Relaxed structures: Pnma GeSe(001) on P-3m1 CaMg2As2(0001)

2 cells of GeSe(001) on 5 of CaMg2As2(0001), with [010] along [1-100]; the film is strained by −0.6% and −0.8% in the plane and +0.9% along its normal. The learned potential PET-MAD placed the film on the substrate, for up to three pairs of terminations. DFT then relaxed up to 6 Å on each side of the interface, with the rest of the substrate held and the rest of the film rigid, and the same atoms of each slab alone.

The strained slab of Pnma GeSe(001) alone (40 Ge and 40 Se atoms), relaxed in r2SCAN+rVV10:
80
Lattice="0 7.5092 0 -10.8386 -3.7546 0 0 0 38.4" pbc="T T F"
Ge -6.582 0.022 7.525
Ge -6.582 3.777 7.526
Se -8.815 0.019 8.79
Se -8.815 3.773 8.789
Se -5.597 -1.854 8.924
Se -5.598 1.9 8.924
Ge -3.021 1.898 9.353
Ge -3.02 5.652 9.351
Ge -8.414 -1.859 10.493
Ge -8.414 1.895 10.493
Se -3.298 0.019 11.043
Se -3.297 3.776 11.044
Se -0.065 1.892 11.092
Se -0.064 5.646 11.092
Ge -5.842 0.018 11.675
Ge -5.842 3.772 11.674
Ge -0.342 0.014 12.807
Ge -0.342 3.77 12.807
Se -5.508 -1.859 13.367
Se -5.508 1.895 13.367
Se -8.707 0.013 13.488
Se -8.707 3.768 13.488
Ge -3.022 1.897 13.969
Ge -3.022 5.652 13.969
Ge -8.441 -1.86 15.2
Ge -8.441 1.894 15.2
Se -3.291 0.016 15.679
Se -3.291 3.771 15.679
Se -0.093 1.891 15.797
Se -0.093 5.646 15.797
Ge -5.778 -0.001 16.277
Ge -5.778 3.754 16.277
Ge -0.361 0.005 17.505
Ge -0.361 3.76 17.505
Se -5.51 -1.868 17.986
Se -5.51 1.887 17.986
Se -8.707 0.013 18.103
Se -8.707 3.768 18.103
Ge -3.022 1.897 18.583
Ge -3.022 5.652 18.583
Ge -8.441 -1.86 19.814
Ge -8.441 1.894 19.814
Se -3.291 0.016 20.294
Se -3.291 3.771 20.294
Se -0.093 1.891 20.412
Se -0.093 5.646 20.412
Ge -5.778 -0.001 20.891
Ge -5.778 3.754 20.891
Ge -0.361 0.005 22.12
Ge -0.361 3.76 22.12
Se -5.51 -1.868 22.6
Se -5.51 1.887 22.6
Se -8.707 0.013 22.717
Se -8.707 3.768 22.717
Ge -3.022 1.897 23.198
Ge -3.022 5.652 23.198
Ge -8.441 -1.86 24.429
Ge -8.441 1.894 24.429
Se -3.291 0.016 24.908
Se -3.291 3.771 24.908
Se -0.093 1.891 25.026
Se -0.093 5.646 25.026
Ge -5.763 0.014 25.583
Ge -5.763 3.769 25.583
Ge -0.42 0.012 26.718
Ge -0.42 3.767 26.718
Se -5.487 -1.861 27.284
Se -5.487 1.893 27.284
Se -8.741 0.013 27.372
Se -8.741 3.767 27.372
Ge -3 1.897 27.923
Ge -3 5.652 27.923
Ge -8.437 -1.862 29.048
Ge -8.437 1.892 29.048
Se -0.16 1.899 29.53
Se -0.16 5.654 29.53
Se -3.4 0.021 29.608
Se -3.4 3.776 29.608
Ge -1.179 0.023 30.895
Ge -1.179 3.777 30.895
